Relaxed point defects in In2AlO4F (Pnma)

Each is one defect in a periodic cell, named by the atoms that it adds and removes. Nearby atoms may have rearranged, and its site needn't be the most stable one. Unless it was free, the lattice is the bulk crystal's, which may come from another functional.

One interstitial In atom (Al16F16In33O64, charge +1), loosely relaxed in r2SCAN+rVV10:
129
Lattice="7.1405 -6.7411 0 7.1405 6.7411 0 0 0 15.0305" pbc="T T T"
O 5.896 0.877 0.071
O 6.099 4.135 0.076
O 13.094 0.817 0.162
F 11.461 -1.025 0.644
F 4.127 2.62 0.716
F 4.148 -0.808 0.811
F 11.194 2.446 0.92
In 9.254 -1.518 1.113
Al 4.34 -2.545 1.238
In 0.863 0.795 1.176
Al 11.655 0.751 1.29
Al 4.5 0.901 1.278
In 7.705 0.937 1.306
In 7.924 4.217 1.337
In 7.206 -2.9 1.424
Al 4.855 4.121 1.383
O 9.948 0.445 1.927
O 2.908 0.913 2.146
O 2.833 -2.489 2.197
O 10.558 -2.484 2.494
O 7.797 5.999 2.625
O 7.712 -4.46 2.74
O 5.46 -2.599 2.652
O 7.766 -0.707 2.748
O 5.558 0.931 2.679
O 7.888 2.485 2.696
O 5.963 4.182 2.693
O 12.427 0.789 2.851
In 9.694 -4.194 3.597
In 2.531 -0.768 3.599
In 9.708 2.609 3.661
In 9.682 -0.775 3.813
In 6.077 -4.292 4.034
In 6.109 -0.818 3.965
In 13.288 -0.832 3.978
In 6.194 2.519 4.027
O 8.971 -2.541 4.734
O 9.099 0.942 4.84
O 9.078 4.288 4.81
O 4.215 -0.831 4.869
O 2.011 0.878 4.859
O 4.233 2.57 4.91
O 11.379 -0.853 5.007
O 11.325 2.536 4.963
O 6.478 -5.925 5.429
O 6.414 -2.541 5.378
O 6.458 0.858 5.414
O 6.476 4.234 5.428
Al 8.073 -2.539 6.222
In 4.297 0.869 6.233
In 4.349 -2.499 6.275
In 11.54 -2.538 6.322
Al 0.976 0.845 6.261
In 11.504 0.836 6.334
Al 8.088 0.868 6.267
Al 8.114 4.246 6.255
F 7.744 -0.843 6.727
F 7.718 -4.214 6.786
F 7.758 2.558 6.794
F 7.75 5.911 6.825
O 9.545 -2.528 7.351
O 2.405 0.842 7.428
O 9.538 0.84 7.409
O 9.566 4.232 7.407
O 4.742 -4.206 7.65
O 4.74 -0.81 7.606
O 11.883 -0.844 7.687
O 4.74 2.514 7.656
F 6.528 -2.518 8.205
F 6.566 0.859 8.216
F 6.538 -5.899 8.257
F 6.539 4.213 8.257
Al 6.196 -4.202 8.798
In 2.837 -0.838 8.814
Al 6.17 -0.829 8.783
In 9.924 -0.845 8.783
Al 13.338 -0.844 8.833
In 2.792 2.53 8.767
Al 6.18 2.53 8.819
In 9.937 2.544 8.77
O 7.842 -4.211 9.588
O 7.809 -0.842 9.567
O 7.833 2.547 9.624
O 7.845 5.894 9.637
O 2.951 -2.54 10.137
O 10.109 -2.54 10.077
O 2.951 0.851 10.124
O 10.099 0.88 10.088
O 5.182 -0.831 10.218
O 5.273 -4.189 10.267
O 12.377 -0.847 10.272
O 5.243 2.521 10.275
In 8.151 -2.544 11.003
In 8.128 0.871 10.997
In 1.02 0.832 11.051
In 8.171 4.215 11.08
In 4.617 -2.514 11.441
In 11.749 0.854 11.402
In 4.587 4.205 11.446
In 4.576 0.86 11.461
O 8.891 -0.817 11.991
O 8.779 -4.222 12.192
O 1.633 -0.848 12.286
O 8.703 2.509 12.344
O 6.515 -5.924 12.393
O 6.556 -2.503 12.407
O 6.506 0.808 12.367
O 6.516 4.224 12.39
O 11.443 -0.829 12.846
O 11.365 2.553 12.838
O 4.241 -0.852 12.882
O 4.244 2.548 12.899
Al 9.757 -0.688 13.44
In 6.337 -4.252 13.678
Al 9.71 -4.231 13.656
Al 2.617 -0.854 13.716
In 6.294 -0.841 13.746
In 6.484 2.51 13.673
Al 9.755 2.52 13.744
In 6.396 5.887 13.746
F 9.902 -2.44 14.059
F 3.006 0.834 14.288
F 10.309 0.864 14.266
F 3.026 -2.539 14.371
O 8.298 -0.421 14.544
O 8.236 -4.363 14.785
O 1.196 -0.893 14.899
O 5.676 -2.604 14.999
O 8.354 2.53 14.962

One interstitial In atom (Al16F16In33O64, charge +2, atomic moments summing to 0.8 μB), relaxed in r2SCAN+rVV10:
129
Lattice="7.1405 -6.7411 0 7.1405 6.7411 0 0 0 15.0305" pbc="T T T"
O 12.89 0.765 0.015
O 5.751 4.292 0.014
O 5.988 -2.506 0.071
O 5.989 0.821 0.071
F 4.171 -0.842 0.719
F 4.135 2.42 0.697
F 11.274 2.637 0.697
F 11.076 -0.843 0.805
Al 11.414 -2.631 1.2
Al 11.414 0.946 1.201
In 1.277 0.985 1.191
In 8.418 4.07 1.191
Al 4.651 -2.482 1.314
In 7.825 -2.518 1.321
Al 4.652 0.798 1.315
In 7.826 0.832 1.32
In 6.28 5.899 1.333
O 9.904 -2.634 2.135
O 9.904 0.948 2.135
O 3.077 -2.503 2.25
O 3.078 0.819 2.25
O 7.781 -4.317 2.605
O 12.508 0.694 2.632
O 7.782 2.632 2.605
O 5.368 4.362 2.631
O 5.709 -2.529 2.687
O 7.832 -0.843 2.664
O 5.71 0.844 2.687
O 7.833 5.899 2.705
In 9.739 -0.844 3.569
In 9.665 -4.198 3.667
In 2.607 -0.843 3.681
In 9.665 2.511 3.667
In 6.126 -4.261 3.913
In 6.127 2.576 3.913
In 6.211 -0.842 4.008
In 13.315 -0.842 4.181
O 9.102 -2.504 4.806
O 1.929 0.839 4.8
O 9.104 0.817 4.808
O 9.069 4.215 4.799
O 4.276 -0.843 4.918
O 11.346 -0.843 4.942
O 4.236 2.532 4.881
O 11.376 2.524 4.882
O 6.462 -5.868 5.404
O 6.479 -2.56 5.378
O 6.48 0.876 5.378
O 6.462 4.183 5.404
Al 8.1 -2.53 6.233
Al 8.1 0.846 6.234
In 4.396 -2.535 6.269
In 11.444 -2.538 6.279
In 4.395 0.85 6.268
Al 0.979 0.857 6.26
In 11.442 0.852 6.279
Al 8.121 4.199 6.259
F 7.747 -4.213 6.795
F 7.729 -0.843 6.773
F 7.747 2.529 6.795
F 7.746 5.898 6.752
O 9.531 -2.535 7.406
O 2.428 0.847 7.398
O 9.531 0.85 7.407
O 9.57 4.209 7.397
O 4.739 -4.221 7.619
O 4.745 -0.843 7.631
O 4.739 2.535 7.619
O 11.865 -0.843 7.655
F 6.542 -5.905 8.233
F 6.532 -2.527 8.233
F 6.53 0.841 8.233
F 6.542 4.219 8.234
Al 6.175 -4.214 8.795
In 2.811 -0.843 8.769
Al 6.176 -0.843 8.805
In 9.904 -0.843 8.759
Al 13.312 -0.843 8.818
In 2.811 2.523 8.792
Al 6.175 2.529 8.795
In 9.951 2.532 8.792
O 7.81 -4.205 9.615
O 7.813 -0.842 9.631
O 7.81 2.519 9.615
O 7.833 5.898 9.613
O 2.929 -2.514 10.126
O 10.058 -2.51 10.107
O 2.929 0.828 10.127
O 10.059 0.824 10.107
O 5.167 -4.206 10.215
O 5.208 -0.842 10.245
O 5.166 2.523 10.215
O 12.398 -0.842 10.296
In 0.996 0.865 11.012
In 8.137 4.189 11.012
In 8.133 -2.519 11.05
In 8.133 0.834 11.051
In 4.587 -2.523 11.434
In 4.588 0.838 11.434
In 11.688 0.861 11.419
In 4.547 4.196 11.419
O 8.774 -4.198 12.219
O 8.776 2.512 12.219
O 6.486 -5.81 12.343
O 1.439 -0.844 12.333
O 8.696 -0.843 12.337
O 6.486 4.124 12.343
O 6.493 -2.541 12.389
O 6.494 0.856 12.389
O 4.192 -0.843 12.84
O 11.344 -0.843 12.842
O 4.237 2.517 12.88
O 11.378 2.539 12.88
In 6.395 5.898 13.447
Al 9.737 -4.186 13.644
Al 2.589 -0.843 13.636
Al 9.739 2.5 13.645
In 6.324 -4.206 13.749
In 6.472 -0.842 13.689
Al 9.739 -0.843 13.742
In 6.325 2.521 13.75
F 2.875 -2.521 14.244
F 2.874 0.835 14.245
F 10.16 -2.543 14.347
F 10.16 0.856 14.346
O 8.301 -4.161 14.845
O 8.303 2.475 14.845
O 8.323 -0.843 14.944
O 1.136 -0.843 14.969

F in place of one O atom (Al16F17In32O63, charge +1), loosely relaxed in r2SCAN+rVV10:
128
Lattice="7.1405 -6.7411 0 7.1405 6.7411 0 0 0 15.0305" pbc="T T T"
O 13.03 0.844 0.047
O 5.966 -2.517 0.121
O 6.039 0.842 0.128
O 5.966 4.204 0.121
F 11.295 -0.855 0.756
F 4.175 -0.816 0.809
F 4.176 2.501 0.808
F 11.295 2.543 0.755
In 7.995 0.842 1.22
In 7.681 -5.898 1.273
Al 4.539 -2.526 1.311
In 7.909 -2.526 1.258
Al 4.641 0.843 1.25
Al 11.649 0.844 1.271
Al 4.539 4.213 1.311
In 7.909 4.213 1.259
F 2.89 0.845 2.039
O 10.051 0.844 2.143
O 2.892 -2.515 2.155
O 10.033 -2.54 2.155
O 7.806 -4.226 2.615
O 7.745 -0.817 2.586
O 7.745 2.502 2.586
O 7.806 5.913 2.615
O 5.523 -2.537 2.748
O 12.736 0.844 2.653
O 5.523 4.225 2.747
O 5.347 0.844 2.817
In 9.664 -4.12 3.646
In 2.524 -0.935 3.646
In 9.671 -0.825 3.575
In 9.671 2.51 3.576
In 6.12 -4.208 3.954
In 6.11 -0.841 3.951
In 13.261 -0.847 3.953
In 6.109 2.528 3.951
O 1.927 0.843 4.671
O 9.014 -2.468 4.773
O 9.04 0.843 4.755
O 9.016 4.154 4.774
O 4.176 -0.859 4.927
O 11.335 -0.83 4.897
O 4.176 2.545 4.927
O 11.335 2.515 4.897
O 6.469 -5.899 5.356
O 6.438 -2.523 5.398
O 6.45 0.844 5.384
O 6.438 4.21 5.398
Al 8.078 -2.509 6.239
Al 0.992 0.843 6.16
Al 8.101 0.844 6.216
Al 8.078 4.196 6.239
In 4.36 -2.543 6.277
In 11.5 -2.512 6.277
In 4.389 0.843 6.276
In 11.495 0.843 6.264
F 7.768 -4.222 6.725
F 7.769 5.908 6.727
F 7.72 -0.828 6.791
F 7.721 2.515 6.79
O 2.424 0.844 7.338
O 9.54 -2.519 7.383
O 9.549 0.844 7.377
O 9.541 4.206 7.383
O 4.744 -4.219 7.647
O 11.884 -0.835 7.647
O 4.745 -0.853 7.654
O 4.745 2.538 7.654
F 6.544 -5.898 8.25
F 6.557 -2.537 8.242
F 6.556 4.222 8.243
F 6.523 0.844 8.273
Al 6.183 -4.218 8.829
In 2.792 -0.84 8.762
Al 6.186 -0.847 8.831
In 9.936 -0.84 8.781
Al 13.323 -0.836 8.829
In 2.79 2.527 8.762
Al 6.185 2.534 8.832
In 9.936 2.527 8.781
O 7.835 -4.216 9.633
O 7.836 -0.844 9.637
O 7.835 2.531 9.638
O 7.835 5.902 9.633
O 2.953 -2.52 10.114
O 10.094 -2.534 10.114
O 2.954 0.843 10.103
O 10.093 0.844 10.12
O 5.221 -4.207 10.274
O 5.233 -0.841 10.284
O 12.362 -0.846 10.274
O 5.232 2.528 10.285
In 8.171 -2.53 11.072
In 1.029 0.843 11.07
In 8.167 0.844 11.077
In 8.17 4.217 11.073
In 4.59 -2.518 11.46
In 4.595 0.844 11.462
In 11.735 0.844 11.457
In 4.59 4.205 11.461
O 8.776 -4.218 12.287
O 1.636 -0.836 12.287
O 8.782 -0.845 12.276
O 8.782 2.533 12.277
O 6.519 -5.897 12.401
O 6.522 -2.525 12.409
O 6.526 0.843 12.427
O 6.522 4.212 12.41
O 11.394 -0.854 12.901
O 4.253 -0.83 12.918
O 4.252 2.516 12.919
O 11.394 2.542 12.901
In 6.365 -4.204 13.727
Al 9.738 -4.23 13.733
In 6.388 -0.851 13.74
Al 9.759 -0.856 13.715
Al 2.598 -0.825 13.733
In 6.388 2.536 13.74
Al 9.759 2.543 13.715
In 6.365 5.891 13.727
F 10.102 -2.551 14.309
F 2.961 -2.503 14.31
F 2.989 0.842 14.345
F 10.107 0.844 14.293
O 8.279 -4.245 14.921
O 8.327 -0.857 14.899
O 1.138 -0.809 14.922
O 8.326 2.543 14.899

F in place of one Al atom (Al15F17In32O64, charge -2), loosely relaxed in r2SCAN+rVV10:
128
Lattice="7.1405 -6.7411 0 7.1405 6.7411 0 0 0 15.0305" pbc="T T T"
O 5.975 -2.54 0.114
O 13.105 0.842 0.071
O 5.974 4.225 0.114
O 5.984 0.842 0.158
F 11.303 -0.834 0.708
F 11.304 2.52 0.709
F 4.197 -0.853 0.762
F 4.198 2.539 0.762
In 7.961 0.843 1.23
In 7.859 -5.898 1.305
Al 4.543 -2.549 1.299
In 7.882 -2.541 1.285
Al 4.539 0.843 1.326
Al 11.665 0.843 1.273
Al 4.543 4.235 1.298
In 7.881 4.227 1.285
O 2.891 -2.555 2.107
O 10.031 -2.5 2.107
O 2.873 0.843 2.086
O 10.031 0.843 2.133
O 7.747 -0.826 2.59
O 7.746 2.512 2.589
O 7.778 -4.223 2.651
O 5.532 -2.545 2.726
O 12.701 0.844 2.651
O 5.532 4.232 2.725
O 7.778 5.909 2.65
O 5.458 0.842 2.797
In 9.742 -4.147 3.518
In 2.602 -0.908 3.518
In 9.63 -0.855 3.599
In 9.63 2.542 3.599
In 6.077 -4.237 3.993
In 6.126 -0.855 3.976
In 13.218 -0.817 3.993
In 6.125 2.54 3.975
O 8.957 -2.589 4.735
O 8.956 4.275 4.734
O 2.394 0.842 4.769
O 9.031 0.844 4.792
O 4.222 -0.894 4.898
O 11.234 -0.929 4.894
O 4.222 2.578 4.898
O 11.234 2.615 4.895
F 0.918 0.837 5.149
O 13.198 0.844 5.305
O 6.424 -2.542 5.384
O 6.435 0.842 5.402
O 6.423 4.228 5.382
Al 8.062 -2.636 6.243
In 11.356 0.842 6.238
Al 8.061 4.322 6.243
In 4.377 -2.513 6.302
In 11.518 -2.543 6.301
In 4.292 0.842 6.274
Al 8.053 0.843 6.252
F 7.743 -0.89 6.75
F 7.742 2.575 6.751
F 7.482 -4.074 7.094
F 7.481 5.759 7.093
O 9.554 -2.554 7.358
O 9.496 0.842 7.411
O 9.553 4.239 7.358
O 2.573 0.842 7.483
O 4.703 -4.2 7.634
O 11.844 -0.857 7.633
O 4.783 -0.837 7.667
O 4.784 2.522 7.667
F 6.614 0.842 8.225
F 6.445 -5.899 8.406
F 6.454 -2.466 8.434
F 6.454 4.15 8.435
Al 6.263 -4.206 8.708
In 2.739 -0.803 8.732
In 2.738 2.489 8.731
Al 6.263 5.89 8.708
In 9.967 -0.866 8.773
In 9.965 2.551 8.772
Al 6.184 -0.799 8.857
Al 6.184 2.483 8.857
O 7.869 -0.821 9.642
O 7.869 2.506 9.642
O 7.852 -4.203 9.694
O 7.853 5.889 9.694
O 10.117 -2.565 10.106
O 2.977 -2.492 10.105
O 10.115 0.842 10.111
O 5.262 -4.192 10.213
O 12.402 -0.866 10.213
O 2.962 0.843 10.206
O 5.303 -0.788 10.347
O 5.304 2.471 10.348
In 8.185 -2.534 11.063
In 1.042 0.842 11.078
In 8.187 0.843 11.079
In 8.186 4.22 11.063
In 4.635 -2.531 11.416
In 11.798 0.842 11.373
In 4.635 4.215 11.415
In 4.592 0.842 11.514
O 8.758 -4.204 12.328
O 1.62 -0.851 12.327
O 8.809 -0.852 12.261
O 8.81 2.538 12.261
O 6.533 -5.899 12.4
O 6.54 -2.516 12.424
O 6.54 4.201 12.423
O 6.556 0.843 12.47
O 4.261 -0.853 12.931
O 11.42 -0.847 12.878
O 4.26 2.538 12.931
O 11.42 2.531 12.878
In 6.396 -4.215 13.732
Al 9.753 -4.21 13.746
Al 9.776 -0.851 13.699
Al 2.613 -0.846 13.746
Al 9.777 2.536 13.699
In 6.395 5.899 13.733
In 6.367 -0.847 13.772
In 6.367 2.531 13.773
F 2.98 -2.532 14.298
F 10.121 -2.525 14.298
F 2.973 0.842 14.297
F 10.106 0.842 14.264
O 8.313 -4.211 14.935
O 8.323 -0.853 14.891
O 1.172 -0.844 14.934
O 8.323 2.539 14.891

F in place of one Al atom (Al15F17In32O64, charge -4), loosely relaxed in r2SCAN+rVV10:
128
Lattice="7.1405 -6.7411 0 7.1405 6.7411 0 0 0 15.0305" pbc="T T T"
O 5.969 -2.527 0.113
O 5.967 0.837 0.136
O 13.13 0.856 0.091
O 5.998 4.238 0.097
F 4.195 -0.85 0.708
F 11.338 -0.828 0.689
F 11.328 2.528 0.725
F 4.235 2.568 0.734
In 7.941 0.835 1.219
In 7.927 -5.885 1.283
Al 4.531 -2.522 1.329
In 7.889 -2.522 1.286
Al 4.516 0.848 1.318
Al 11.706 0.843 1.291
In 7.911 4.231 1.312
Al 4.586 4.253 1.319
O 2.853 0.869 1.968
O 2.893 -2.531 2.106
O 10.066 -2.484 2.101
O 10.046 0.817 2.085
O 7.749 2.479 2.524
O 7.773 -4.193 2.591
O 7.76 -0.821 2.576
O 7.775 5.929 2.607
O 5.564 -2.521 2.72
O 12.686 0.856 2.697
O 5.603 4.28 2.714
O 5.456 0.858 2.773
In 9.759 -4.157 3.51
In 9.718 2.463 3.525
In 9.674 -0.861 3.602
In 2.448 -0.861 3.724
In 6.143 -4.215 3.998
In 6.113 -0.819 3.973
In 6.174 2.571 3.97
In 13.339 -0.76 4.082
O 8.932 3.962 4.642
O 8.971 -2.54 4.721
O 9.007 0.816 4.732
O 2.397 0.982 4.681
O 4.204 -0.955 4.898
O 11.299 -0.856 4.905
O 11.301 2.596 4.891
O 4.276 2.71 4.864
O 6.254 -5.805 5.336
O 6.451 -2.496 5.388
O 6.426 0.859 5.374
O 6.401 4.204 5.383
F 1.002 -0.726 5.462
In 4.049 0.896 6.095
Al 8.075 4.387 6.138
Al 8.089 -2.599 6.23
Al 8.052 0.887 6.2
In 11.504 0.88 6.229
In 4.415 -2.514 6.301
In 11.556 -2.503 6.301
F 7.763 -0.849 6.76
F 7.706 2.595 6.81
F 7.489 -4.017 7.11
O 9.52 0.884 7.346
O 9.578 4.275 7.287
O 9.571 -2.524 7.353
O 2.481 0.869 7.511
F 7.276 5.325 7.469
O 4.763 2.51 7.635
O 4.721 -4.188 7.664
O 4.738 -0.799 7.66
O 11.829 -0.802 7.666
F 6.601 0.843 8.241
F 6.493 -5.899 8.391
F 6.426 -2.445 8.447
Al 6.292 -4.199 8.707
In 2.71 -0.794 8.701
In 9.939 -0.812 8.736
In 2.771 2.503 8.736
In 9.897 2.578 8.682
Al 6.138 -0.777 8.831
Al 13.351 -0.831 8.803
Al 6.125 2.458 8.853
F 6.018 4.173 8.964
O 7.857 -0.805 9.627
O 7.831 2.554 9.601
O 7.88 -4.173 9.686
O 7.823 5.919 9.771
O 2.979 -2.495 10.066
O 10.141 -2.526 10.085
O 10.086 0.91 10.08
O 5.331 -4.183 10.244
O 2.944 0.824 10.213
O 12.353 -0.728 10.295
O 5.316 -0.795 10.357
O 5.264 2.36 10.372
In 8.194 -2.506 11.046
In 8.16 0.868 11.045
In 8.198 4.234 11.05
In 1.032 0.868 11.091
In 4.645 -2.529 11.388
In 11.753 0.908 11.411
In 4.664 4.22 11.372
In 4.561 0.807 11.54
O 8.831 -0.821 12.231
O 8.824 2.546 12.224
O 8.793 -4.17 12.291
O 1.632 -0.851 12.326
O 6.539 -5.867 12.433
O 6.552 -2.505 12.425
O 6.541 4.204 12.397
O 6.561 0.843 12.471
O 4.26 -0.875 12.93
O 11.43 -0.835 12.893
O 4.27 2.558 12.93
O 11.411 2.555 12.881
Al 9.759 -4.183 13.726
Al 9.782 -0.837 13.683
Al 9.754 2.542 13.688
In 6.398 5.908 13.731
In 6.393 -4.194 13.756
Al 2.611 -0.851 13.753
In 6.362 -0.843 13.775
In 6.35 2.54 13.775
F 2.961 0.856 14.227
F 10.108 0.856 14.24
F 2.968 -2.539 14.286
F 10.114 -2.505 14.275
O 8.319 -4.18 14.895
O 1.174 -0.848 14.914
O 8.324 -0.843 14.866
O 8.31 2.532 14.852

F in place of one Al atom (Al15F17In32O64, charge -1, atomic moments summing to 0.8 μB), loosely relaxed in r2SCAN+rVV10:
128
Lattice="7.1405 -6.7411 0 7.1405 6.7411 0 0 0 15.0305" pbc="T T T"
O 5.979 -2.535 0.117
O 13.122 0.843 0.119
O 5.979 4.221 0.117
O 5.988 0.842 0.152
F 11.318 -0.828 0.729
F 11.318 2.514 0.73
F 4.183 -0.845 0.757
F 4.184 2.531 0.757
In 7.957 0.842 1.23
In 7.899 -5.898 1.287
Al 4.536 -2.54 1.279
In 7.897 -2.527 1.264
Al 4.543 0.843 1.314
Al 11.679 0.843 1.309
Al 4.535 4.227 1.278
In 7.898 4.213 1.263
O 2.888 -2.562 2.103
O 10.028 -2.493 2.102
O 2.881 0.843 2.108
O 10.037 0.843 2.152
O 7.781 -4.215 2.64
O 7.75 -0.825 2.598
O 7.75 2.511 2.597
O 7.781 5.901 2.639
O 5.507 -2.511 2.719
O 12.693 0.843 2.726
O 5.506 4.197 2.718
O 5.464 0.842 2.784
In 9.757 -4.133 3.505
In 2.616 -0.919 3.506
In 9.633 -0.846 3.6
In 9.633 2.535 3.6
In 6.087 -4.169 3.945
In 13.228 -0.888 3.944
In 6.121 -0.837 3.971
In 6.121 2.521 3.97
O 8.987 -2.578 4.746
O 8.984 4.267 4.746
O 2.338 0.845 4.785
O 9.064 0.844 4.839
O 4.211 -0.868 4.903
O 11.271 -0.887 4.884
O 4.212 2.554 4.902
O 11.271 2.575 4.885
F 8.024 -5.901 5.026
O 13.148 0.841 5.331
O 6.428 -2.543 5.363
O 6.438 0.842 5.399
O 6.427 4.228 5.364
Al 8.066 -2.637 6.247
Al 8.064 4.323 6.248
In 4.367 -2.513 6.3
In 11.508 -2.543 6.3
In 4.332 0.843 6.307
Al 8.036 0.842 6.272
In 11.249 0.844 6.279
F 7.74 -0.894 6.743
F 7.739 2.579 6.743
F 7.476 -4.105 7.049
F 7.474 5.79 7.049
O 9.551 -2.557 7.366
O 9.55 4.242 7.366
O 2.588 0.842 7.482
O 9.454 0.842 7.457
O 4.686 -4.208 7.624
O 11.826 -0.849 7.624
O 4.788 -0.848 7.665
O 4.788 2.533 7.664
F 6.607 0.842 8.226
F 6.428 -5.899 8.389
F 6.474 -2.472 8.392
F 6.474 4.156 8.393
Al 6.258 -4.206 8.705
In 2.745 -0.807 8.747
In 2.744 2.492 8.746
Al 6.259 5.89 8.705
In 9.96 -0.876 8.802
In 9.959 2.56 8.802
Al 6.19 -0.809 8.861
Al 6.19 2.494 8.86
O 7.849 -4.207 9.684
O 7.863 -0.827 9.651
O 7.862 2.511 9.651
O 7.85 5.891 9.683
O 10.113 -2.567 10.12
O 2.973 -2.49 10.12
O 10.116 0.842 10.123
O 5.258 -4.187 10.206
O 12.399 -0.87 10.206
O 2.958 0.843 10.203
O 5.29 -0.796 10.339
O 5.288 2.48 10.337
In 8.179 -2.541 11.07
In 1.036 0.842 11.078
In 8.188 0.842 11.084
In 8.18 4.226 11.07
In 4.636 -2.533 11.423
In 11.806 0.841 11.373
In 4.636 4.216 11.422
In 4.593 0.842 11.508
O 8.766 -4.209 12.322
O 8.807 -0.854 12.267
O 1.628 -0.847 12.321
O 8.809 2.539 12.267
O 6.533 -5.899 12.417
O 6.54 -2.523 12.43
O 6.54 4.207 12.43
O 6.554 0.843 12.462
O 4.267 -0.852 12.932
O 11.424 -0.844 12.884
O 4.265 2.536 12.932
O 11.425 2.528 12.884
In 6.389 -4.217 13.742
Al 9.759 -4.21 13.74
Al 2.619 -0.847 13.74
Al 9.781 -0.846 13.701
Al 9.782 2.53 13.701
In 6.389 5.9 13.742
In 6.372 -0.845 13.762
In 6.372 2.53 13.763
F 2.989 -2.535 14.304
F 10.129 -2.522 14.305
F 2.973 0.842 14.304
F 10.121 0.842 14.279
O 8.318 -4.208 14.931
O 1.178 -0.848 14.93
O 8.328 -0.847 14.893
O 8.328 2.532 14.893

F in place of one Al atom (Al15F17In32O64, charge -3, atomic moments summing to 0.9 μB), loosely relaxed in r2SCAN+rVV10:
128
Lattice="7.1405 -6.7411 0 7.1405 6.7411 0 0 0 15.0305" pbc="T T T"
O 5.961 -2.522 0.111
O 5.961 0.839 0.146
O 13.126 0.855 0.081
O 5.987 4.23 0.101
F 4.176 -0.837 0.743
F 11.332 -0.829 0.687
F 11.321 2.528 0.718
F 4.208 2.552 0.771
In 7.938 0.836 1.212
In 7.902 -5.889 1.288
Al 4.527 -2.527 1.316
In 7.875 -2.518 1.27
Al 4.524 0.847 1.342
Al 11.694 0.844 1.272
In 7.908 4.225 1.292
Al 4.573 4.253 1.308
O 2.889 -2.539 2.105
O 10.048 -2.473 2.094
O 10.04 0.819 2.084
O 2.868 0.862 2.1
O 7.741 2.487 2.519
O 7.773 -4.197 2.605
O 7.752 -0.828 2.572
O 7.786 5.925 2.616
O 5.546 -2.523 2.722
O 12.686 0.856 2.673
O 5.566 4.27 2.724
O 5.475 0.851 2.788
In 9.723 -4.113 3.486
In 9.7 2.451 3.526
In 9.66 -0.845 3.595
In 2.487 -0.91 3.674
In 6.112 -4.213 3.985
In 6.119 -0.825 3.972
In 13.309 -0.763 4.044
In 6.165 2.562 3.957
O 8.93 3.975 4.635
O 8.981 -2.543 4.73
O 8.964 0.817 4.717
O 2.381 1.021 4.81
O 4.218 2.598 4.844
O 4.189 -0.915 4.898
O 11.285 -0.862 4.898
O 11.286 2.585 4.893
O 6.264 -5.816 5.306
O 6.445 -2.492 5.38
F 1.079 -0.662 5.413
O 6.408 0.864 5.406
O 6.386 4.21 5.361
Al 8.079 4.416 6.125
Al 8.083 -2.597 6.236
In 4.227 0.854 6.226
Al 8.058 0.896 6.214
In 11.526 0.874 6.241
In 4.406 -2.518 6.292
In 11.524 -2.514 6.277
F 7.766 -0.848 6.753
F 7.715 2.612 6.793
F 7.497 -4.03 7.092
O 9.529 0.887 7.34
O 9.578 4.293 7.278
O 9.574 -2.53 7.352
F 7.279 5.378 7.415
O 2.543 0.864 7.501
O 11.831 -0.812 7.649
O 4.792 2.527 7.621
O 4.725 -4.181 7.657
O 4.77 -0.816 7.663
F 6.603 0.845 8.238
F 6.487 -5.894 8.375
F 6.454 -2.449 8.434
Al 6.292 -4.196 8.711
In 2.706 -0.796 8.712
In 9.953 -0.812 8.743
In 2.766 2.503 8.74
In 9.9 2.579 8.682
Al 6.166 -0.786 8.846
Al 13.353 -0.827 8.789
Al 6.145 2.467 8.86
F 6.058 4.179 8.931
O 7.869 -0.804 9.629
O 7.84 2.55 9.604
O 7.882 -4.18 9.685
O 7.824 5.92 9.758
O 2.979 -2.494 10.063
O 10.139 -2.531 10.084
O 10.09 0.911 10.076
O 5.329 -4.179 10.241
O 2.942 0.824 10.211
O 12.345 -0.733 10.277
O 5.318 -0.796 10.356
O 5.255 2.371 10.358
In 8.195 -2.511 11.051
In 1.029 0.865 11.092
In 8.172 0.867 11.052
In 8.197 4.236 11.052
In 4.642 -2.529 11.391
In 11.754 0.905 11.404
In 4.66 4.223 11.373
In 4.563 0.812 11.535
O 8.831 -0.826 12.232
O 8.826 2.552 12.226
O 8.78 -4.178 12.307
O 1.626 -0.847 12.333
O 6.533 -5.872 12.426
O 6.55 -2.503 12.425
O 6.537 4.202 12.396
O 6.562 0.847 12.468
O 4.255 -0.864 12.933
O 11.428 -0.841 12.89
O 4.264 2.548 12.934
O 11.411 2.556 12.879
In 6.392 -4.195 13.745
Al 9.758 -4.191 13.734
Al 9.782 -0.841 13.683
Al 9.757 2.545 13.688
In 6.392 5.905 13.725
Al 2.611 -0.846 13.755
In 6.358 -0.838 13.769
In 6.346 2.537 13.771
F 10.108 0.855 14.242
F 2.972 -2.533 14.297
F 10.113 -2.511 14.287
F 2.965 0.855 14.28
O 8.318 -4.192 14.916
O 1.173 -0.841 14.926
O 8.319 -0.843 14.863
O 8.309 2.534 14.851
